Relaxed structures from a DFT study of interstitial H near the interface of Al2O3 on Al0.25Ga0.75N(0001)

They can include metastable forms and reference structures, such as a clean host or a free molecule. Learned potentials proposed many of the starting structures, and made any amorphous part.

A periodic cell (Al142Ga112H9N150O158, net moment 1 μB), relaxed in HSE06:
571
Lattice="11.037 11.47 0 -11.92 11.47 0 -0.3357 -0.4538 23.5157" pbc="T T T"
N 3.046 12.357 0.02
N 5.13 14.648 0.046
N -6.338 14.652 0.013
N 0.354 21.551 0.039
N 2.529 4.002 0.103
N -0.539 4.801 0.088
N -3.641 5.494 0.071
N 0.8 10.094 0.067
N 8.271 13.867 0.143
N 2.085 15.469 0.123
N -0.972 16.266 0.121
N -4.079 16.967 0.07
N 0.35 1.68 0.181
N 4.712 6.298 0.191
N -4.558 8.591 0.187
N 6.917 8.596 0.188
N -7.528 9.322 0.24
N -0.087 13.154 0.207
N -3.197 13.869 0.153
N 4.267 17.758 0.207
N 1.735 7.092 0.267
N -1.44 7.846 0.327
N 3.945 9.332 0.256
N -2.363 10.921 0.328
N 9.105 10.919 0.317
N -5.377 11.627 0.3
N 6.089 11.634 0.323
N 1.292 18.55 0.283
N -1.883 19.315 0.327
Ga -1.014 3.015 0.719
Ga -8.917 10.609 0.722
Al -6.734 12.928 0.689
Al 4.728 12.929 0.731
Ga -9.74 13.648 0.688
Ga 1.739 13.65 0.728
Ga -4.571 15.19 0.682
Ga 6.901 15.188 0.687
Ga -7.592 15.939 0.734
Ga 1.209 5.266 0.766
Ga -1.911 6.001 0.802
Ga -4.943 6.763 0.782
Al 3.485 7.575 0.842
Ga 2.563 10.625 0.762
Ga -0.524 11.341 0.81
Ga -1.446 14.477 0.755
Ga 3.875 15.933 0.77
Ga 0.778 16.724 0.809
Ga -2.352 17.472 0.81
Ga -5.384 18.236 0.778
Al 3.044 19.042 0.846
Ga -0.089 19.82 0.85
Ga -0.97 22.798 0.776
Ga 0.353 8.355 0.852
Ga -2.814 9.094 0.899
Ga 8.662 9.094 0.899
Al -5.815 9.834 0.856
Al 5.662 9.837 0.864
Al -3.637 12.188 0.879
Al 7.838 12.189 0.878
N -6.727 12.868 2.623
N -0.983 2.984 2.667
N 4.333 4.496 2.686
N 1.22 5.319 2.716
N -4.961 6.799 2.738
N 6.52 6.8 2.735
N 3.394 7.558 2.731
N -5.824 9.891 2.743
N -8.936 10.644 2.673
N 2.547 10.668 2.724
N 4.725 12.863 2.676
N -9.768 13.637 2.672
N 1.708 13.639 2.704
N -1.408 14.44 2.708
N -4.524 15.197 2.684
N 6.949 15.196 2.688
N 3.869 15.959 2.73
N 2.954 19.027 2.734
N -0.98 22.821 2.714
N -1.872 6.014 2.76
N 0.388 8.31 2.794
N -2.759 9.09 2.817
N 8.719 9.09 2.816
N 5.655 9.89 2.751
N -0.533 11.371 2.753
N -3.679 12.152 2.758
N 7.798 12.153 2.759
N 0.793 16.772 2.762
N -2.313 17.484 2.765
N -0.053 19.775 2.792
Al -8.448 12.371 3.234
Ga 0.325 1.688 3.267
Ga 2.554 4.013 3.25
Ga 4.751 6.282 3.348
Ga -7.617 9.364 3.342
Ga 3.863 9.364 3.347
Al -5.418 11.654 3.331
Al 6.058 11.653 3.338
Al 2.997 12.4 3.338
Ga 8.289 13.948 3.35
Ga -6.285 14.662 3.304
Ga 5.192 14.663 3.321
Ga 2.103 15.445 3.347
Ga -0.532 4.746 3.367
Ga -3.651 5.503 3.356
Al 1.676 7.045 3.368
Ga -1.415 7.805 3.381
Ga -4.531 8.579 3.404
Ga 6.949 8.578 3.405
Ga 0.805 10.116 3.399
Ga -2.318 10.889 3.393
Ga 9.162 10.888 3.391
Ga -0.081 13.168 3.356
Ga -3.19 13.945 3.351
Ga -0.975 16.217 3.381
Ga -4.093 16.972 3.355
Ga 4.307 17.752 3.353
Al 1.237 18.515 3.374
Ga -1.855 19.277 3.381
Ga 0.365 21.587 3.384
N -8.445 12.3 5.116
N 0.265 1.708 5.207
N 2.559 4.028 5.185
N -5.395 11.649 5.236
N 6.08 11.647 5.241
N -2.695 2.478 5.313
N -0.546 4.699 5.334
N -3.666 5.543 5.312
N -6.685 6.311 5.311
N 4.794 6.309 5.31
N 1.66 7.03 5.272
N -1.445 7.833 5.334
N -7.642 9.379 5.296
N 3.837 9.383 5.299
N -10.652 10.135 5.336
N 0.823 10.124 5.345
N -2.306 10.836 5.346
N 9.177 10.838 5.347
N 2.961 12.366 5.256
N -0.132 13.191 5.314
N -3.141 13.946 5.313
N -6.284 14.68 5.27
N 5.202 14.683 5.28
N 2.1 15.446 5.3
N -0.995 16.176 5.341
N -4.112 17.011 5.311
N 1.22 18.507 5.275
N -1.885 19.308 5.334
N -4.492 8.561 5.356
N 6.987 8.56 5.357
Ga -9.788 13.638 5.566
Al -0.963 2.946 5.938
Ga -4.064 3.732 5.915
Ga 4.305 4.497 5.883
Ga 1.233 5.235 5.94
Ga -1.869 6.018 5.92
Al -4.948 6.804 5.908
Al 6.527 6.803 5.907
Ga -8.051 7.579 5.913
Ga 3.426 7.576 5.912
Ga 0.346 8.322 5.934
Al -2.745 9.082 5.929
Al 8.735 9.086 5.928
Ga -5.849 9.869 5.908
Ga 5.63 9.866 5.911
Al -8.923 10.64 5.909
Al 2.549 10.629 5.923
Ga -3.635 12.149 5.921
Ga 7.846 12.15 5.922
Ga -6.754 12.894 5.887
Ga 4.733 12.898 5.899
Ga 1.653 13.662 5.944
Al -1.42 14.428 5.945
Ga -4.514 15.2 5.913
Ga 3.877 15.974 5.89
Ga 0.778 16.725 5.948
Ga -2.318 17.496 5.92
Ga -0.094 19.805 5.934
Ga -0.08 -0.062 5.958
Ga -0.532 11.387 5.961
H 1.992 2.209 7.367
N 4.25 4.489 7.837
N -4.944 6.807 7.798
N 6.531 6.804 7.797
N -2.726 9.096 7.827
N 8.751 9.096 7.826
N -8.912 10.626 7.826
N 2.566 10.607 7.825
N 3.827 15.967 7.832
N -0.058 -0.035 7.931
N -0.971 2.889 7.867
N -4.042 3.702 7.87
N 1.262 5.216 7.932
N -1.853 6.003 7.865
N -8.047 7.624 7.868
N 3.431 7.62 7.869
N 0.347 8.314 7.885
N -5.896 9.879 7.86
N 5.584 9.875 7.86
N -0.5 11.42 7.92
N -3.639 12.176 7.883
N 7.842 12.176 7.885
N -6.781 12.913 7.852
N 4.717 12.916 7.852
N 1.615 13.699 7.923
N -1.425 14.376 7.857
N -4.494 15.168 7.87
N 0.808 16.699 7.926
N -2.304 17.482 7.863
N -0.093 19.796 7.887
N 2.026 2.24 8.428
Ga -6.72 6.299 8.412
Ga 4.758 6.298 8.416
Ga -4.519 8.62 8.436
Ga 6.959 8.617 8.436
Ga -6.304 14.702 8.447
Ga 5.184 14.706 8.437
Al -2.735 2.451 8.461
Ga -0.564 4.708 8.515
Ga -3.634 5.523 8.467
Ga 1.676 7.054 8.508
Ga -1.421 7.789 8.504
Al -7.625 9.38 8.467
Al 3.855 9.377 8.467
Ga -10.67 10.104 8.546
Ga 0.808 10.094 8.534
Ga -2.285 10.885 8.497
Ga 9.189 10.88 8.499
Ga -5.421 11.665 8.5
Ga 6.058 11.662 8.499
Ga 2.953 12.392 8.507
Al -0.113 13.161 8.54
Al -3.175 13.92 8.458
Al 2.129 15.442 8.477
Ga -1.014 16.189 8.503
Ga -4.082 16.99 8.466
Ga 1.236 18.527 8.505
Ga -1.862 19.264 8.503
Al 2.587 4.03 8.604
Ga -8.494 12.358 8.61
Al 0.25 1.665 8.69
N -2.706 2.474 10.348
N -6.708 6.278 10.333
N 4.774 6.283 10.338
N -3.143 13.943 10.342
N -3.667 5.539 10.417
N -4.542 8.702 10.371
N 6.937 8.699 10.371
N -7.628 9.414 10.367
N 3.853 9.414 10.365
N -2.261 10.884 10.444
N 9.211 10.878 10.449
N -6.319 14.742 10.388
N 5.16 14.742 10.375
N 2.21 15.452 10.389
N -4.109 17.007 10.417
N 2.67 4.028 10.495
N -0.602 4.694 10.491
N 1.69 7.036 10.486
N -1.418 7.76 10.454
N -10.631 10.049 10.517
N 0.85 10.047 10.501
N -5.455 11.679 10.465
N 6.018 11.676 10.462
N 2.926 12.363 10.478
N -0.138 13.154 10.493
N -1.045 16.17 10.475
N 1.252 18.499 10.48
N -1.858 19.229 10.452
N 0.259 1.665 10.61
N -8.529 12.342 10.567
Ga -4.079 3.719 10.918
Ga 1.224 5.22 10.936
Ga -4.514 15.187 10.921
Ga 0.792 16.671 10.889
Al 4.403 4.578 11.029
Ga -4.974 6.87 10.957
Ga 6.507 6.871 10.959
Ga -7.982 7.595 10.969
Ga 3.495 7.598 10.975
Ga -2.732 9.109 10.998
Ga 8.745 9.104 11.001
Al -5.887 9.911 10.988
Al 5.592 9.908 10.986
Ga 4.681 12.984 11.024
Al -1.462 14.405 11.04
Al 3.94 16.032 10.985
Ga 2.082 2.234 11.085
Al -1.045 2.941 11.094
Ga 0.337 8.262 11.148
Al 2.553 10.603 11.108
Ga -3.633 12.159 11.053
Ga 7.839 12.157 11.057
Ga -6.779 12.986 11.068
Ga 1.643 13.701 11.063
Ga -0.103 19.724 11.148
Ga -1.943 6.013 11.177
Al -8.926 10.585 11.15
Ga -11.996 11.272 11.229
Ga -0.5 11.289 11.18
Ga -2.382 17.481 11.171
H -3.595 12.189 12.593
H 7.878 12.181 12.597
O -4.872 7.354 12.722
O 6.604 7.355 12.724
O -6.152 9.91 12.73
O 5.33 9.908 12.727
O 0.716 16.459 12.72
O 1.125 4.998 12.756
O -7.597 7.481 12.771
O 3.878 7.478 12.779
O -2.404 8.963 12.821
O 4.299 13.492 12.844
O -4.579 14.838 12.756
O 6.891 14.845 12.752
O -7.151 16.249 12.783
O 4.292 16.23 12.752
O -2.846 20.428 12.824
O -1.092 2.998 12.909
O -8.897 10.758 12.945
O 2.591 10.789 12.905
O -7.169 13.507 12.876
O -1.511 14.448 12.868
O 1.88 2.436 13.018
O -2.474 6.115 13.014
O -0.238 10.731 12.988
O 1.439 13.898 12.988
O -2.915 17.585 13.007
O -0.203 19.34 13.05
O -0.686 22.182 13.019
O 0.234 7.881 13.055
Al -3.315 7.653 13.558
Al -6.218 14.865 13.649
Al 5.249 14.853 13.628
Al -3.76 19.119 13.558
Al 0.511 3.554 13.686
Al -6.151 8.293 13.694
Al 5.327 8.296 13.696
Al 0.074 15.03 13.665
Al -2.742 2.859 13.778
Al 3.994 6.047 13.816
Al 0.825 6.383 13.812
Al -7.312 10.729 13.85
Al 4.164 10.736 13.833
Al -3.156 14.321 13.751
Al 3.556 17.512 13.795
Al 0.398 17.839 13.787
Al -0.9 9.202 13.944
Al -8.589 13.639 14.005
Al 2.888 13.628 13.981
Al -1.344 20.652 13.959
Al -10.336 11.143 14.211
Al 1.142 11.155 14.189
O -0.375 5.383 14.635
O 8.253 12.747 14.629
O -3.223 12.752 14.624
O -0.806 16.827 14.598
O 1.974 17.638 14.649
O 2.408 6.177 14.665
Al -2.154 5.713 14.808
O -4.507 8.564 14.754
O 6.973 8.564 14.755
O -6.366 11.865 14.825
O 5.107 11.871 14.815
O 3.719 14.989 14.848
Al -2.585 17.177 14.794
O -6.367 6.778 14.91
O 5.109 6.791 14.922
O -7.223 9.299 14.876
O 4.247 9.309 14.867
O -7.766 15.008 14.865
O -1.895 7.609 14.997
O -8.808 12.159 15.008
O 2.665 12.153 14.99
O -2.319 19.074 14.99
O 0.449 0.797 15.081
O -2.453 3.963 15.075
O 0.75 9.652 15.127
O -1.994 10.199 15.113
O 9.482 10.194 15.125
O 0.004 12.272 15.066
O -5.22 14.383 15.098
O 6.268 14.38 15.079
O -2.89 15.428 15.053
O 0.308 21.108 15.139
Al -1.747 11.92 15.262
Al 9.732 11.916 15.266
O 0.832 3.358 15.418
Al 6.609 12.549 15.436
Al -4.867 12.554 15.44
O 0.404 14.823 15.399
O -3.958 5.853 15.545
O -4.394 17.324 15.532
Al -3.461 9.542 15.838
Al 8.012 9.543 15.843
Al -4.966 7.243 16.008
Al 6.517 7.243 16.011
Al -3.977 4.14 16.195
Al -4.411 15.613 16.19
Al -0.128 4.747 16.346
Al -0.559 16.212 16.328
Al 2.354 6.346 16.436
O -4.194 11.012 16.406
O 7.271 11.008 16.409
Al -7.397 12.222 16.363
Al 4.077 12.221 16.353
Al 1.919 17.813 16.42
Al 0.548 1.932 16.568
Al -7.446 9.023 16.563
Al 4.03 9.027 16.556
Al 0.112 13.402 16.558
Al -7.56 15.329 16.606
Al 3.912 15.323 16.59
O -8.959 8.093 16.737
O 2.513 8.1 16.735
O -1.169 1.289 16.785
O -1.738 5.698 16.841
Al 0.989 9.114 16.776
O -1.604 12.757 16.781
O -2.171 17.163 16.821
Al 0.548 20.566 16.782
O 0.744 6.132 16.903
Al -1.84 7.477 16.921
O 0.303 17.611 16.866
Al -2.274 18.941 16.911
O -3.494 8.182 16.986
O -5.76 12.8 17.041
O 5.713 12.805 17.032
O -3.931 19.642 16.98
O -8.096 13.732 17.149
O 3.376 13.729 17.135
O -6.167 7.938 17.225
O 5.312 7.95 17.225
O -5.982 15.891 17.242
O 5.489 15.876 17.235
O 3.275 5.115 17.302
O -0.672 8.777 17.305
O -7.521 10.655 17.302
O 3.952 10.66 17.297
O 2.829 16.577 17.289
O -1.114 20.241 17.31
O -0.213 3.415 17.567
O -0.644 14.884 17.554
O -2.991 3.705 17.682
O -3.422 15.175 17.671
Al -4.747 11.751 17.931
Al 6.721 11.755 17.93
Al -1.87 2.387 17.96
O -10.416 12.801 18.011
O 1.069 12.8 18.001
Al -2.304 13.856 17.955
O -9.912 9.8 18.363
O 1.565 9.808 18.364
Al -2.405 5.247 18.57
O -3.427 12.574 18.649
O 8.044 12.573 18.649
Al -2.836 16.716 18.562
Al -8.649 13.706 18.828
Al 2.817 13.703 18.811
O -1.754 7.122 18.875
Al -6.41 7.578 18.947
Al 5.063 7.589 18.947
O -2.194 18.585 18.868
Al -1.197 9.212 18.982
Al -1.648 20.673 18.983
O -5.572 10.7 19.086
O 5.897 10.706 19.086
Al -10.403 11.38 19.1
Al 1.079 11.388 19.104
Al -6.028 16.023 19.064
Al 5.442 16.012 19.056
O 2.105 3.593 19.224
Al 2.925 5.224 19.246
O -2.793 10.021 19.221
O 8.677 10.017 19.217
Al -7.391 10.565 19.212
Al 4.078 10.572 19.213
O -0.633 10.926 19.186
O 1.66 15.061 19.218
Al 2.483 16.687 19.246
O -1.079 22.388 19.185
Al 0.275 3.357 19.341
O 4.648 5.926 19.311
O -7.735 8.726 19.261
O 3.738 8.735 19.264
Al -0.166 14.836 19.338
O 4.204 17.387 19.302
O 1.686 6.567 19.367
O 1.241 18.03 19.357
O -0.929 2.059 19.487
O -0.844 4.841 19.517
Al 1.942 8.371 19.53
O -8.52 11.99 19.469
O 2.951 11.996 19.471
O -1.365 13.535 19.484
O -7.132 14.669 19.534
O 4.335 14.664 19.531
O -1.276 16.314 19.498
Al 1.505 19.832 19.523
O -3.961 5.125 19.579
Al -2.074 11.863 19.568
Al 9.399 11.858 19.563
O -4.386 16.592 19.579
Al -0.183 6.578 19.695
Al -4.368 9.6 19.726
Al 7.1 9.605 19.724
Al -0.626 18.042 19.696
O -4.986 8.012 19.811
O 6.49 8.013 19.808
O 0.12 8.433 19.958
O -0.323 19.896 19.959
O -10.337 11.116 21.01
O 1.138 11.126 21.022
O 0.539 3.523 21.215
O 3.043 5.041 21.171
O -7.494 10.522 21.181
O 3.976 10.533 21.191
O -5.204 13.475 21.213
O 6.254 13.465 21.218
O 0.1 14.999 21.222
O 2.597 16.507 21.177
O -9.429 8.582 21.339
O 2.045 8.591 21.349
O -2.634 11.996 21.293
O 8.834 11.994 21.286
O -8.521 13.668 21.412
O 2.955 13.671 21.432
Al -6.693 14.326 21.415
Al 4.771 14.322 21.419
O 5.341 16.143 21.425
O -6.128 16.154 21.414
O -2.562 3.761 21.469
Al -3.9 5.042 21.518
O -0.666 6.294 21.456
O -4.245 9.669 21.497
O 7.216 9.677 21.494
Al -8.738 11.839 21.53
O -2.989 15.238 21.481
Al -4.333 16.516 21.516
O -1.113 17.756 21.46
O -3.465 6.837 21.61
O -6.657 7.548 21.595
O 4.816 7.566 21.596
O -1.459 9.196 21.624
Al 0.471 9.52 21.631
Al 2.735 11.845 21.552
O -3.912 18.314 21.609
O -1.914 20.662 21.611
Al 0.028 20.978 21.612
Al 2.236 3.554 21.732
Al -0.901 4.468 21.684
Al -1.333 15.935 21.719
Al 4.466 5.819 21.839
Al -4.857 7.987 21.757
Al 6.615 7.993 21.757
Al -3.592 13.509 21.773
Al 7.871 13.503 21.764
Al 1.792 15.024 21.755
Al -7.807 8.914 21.891
Al 3.665 8.927 21.905
Al 4.02 17.277 21.856
Al -1.856 7.459 22.016
Al -2.735 10.393 22.025
Al 8.731 10.39 22.015
Al -2.302 18.928 22.016
H 0.005 1.205 22.677
H -0.428 12.678 22.703
H 1.373 6.68 22.765
H -5.67 11.137 22.793
H 5.78 11.159 22.815
H 0.926 18.118 22.78
N -8.763 11.897 23.512
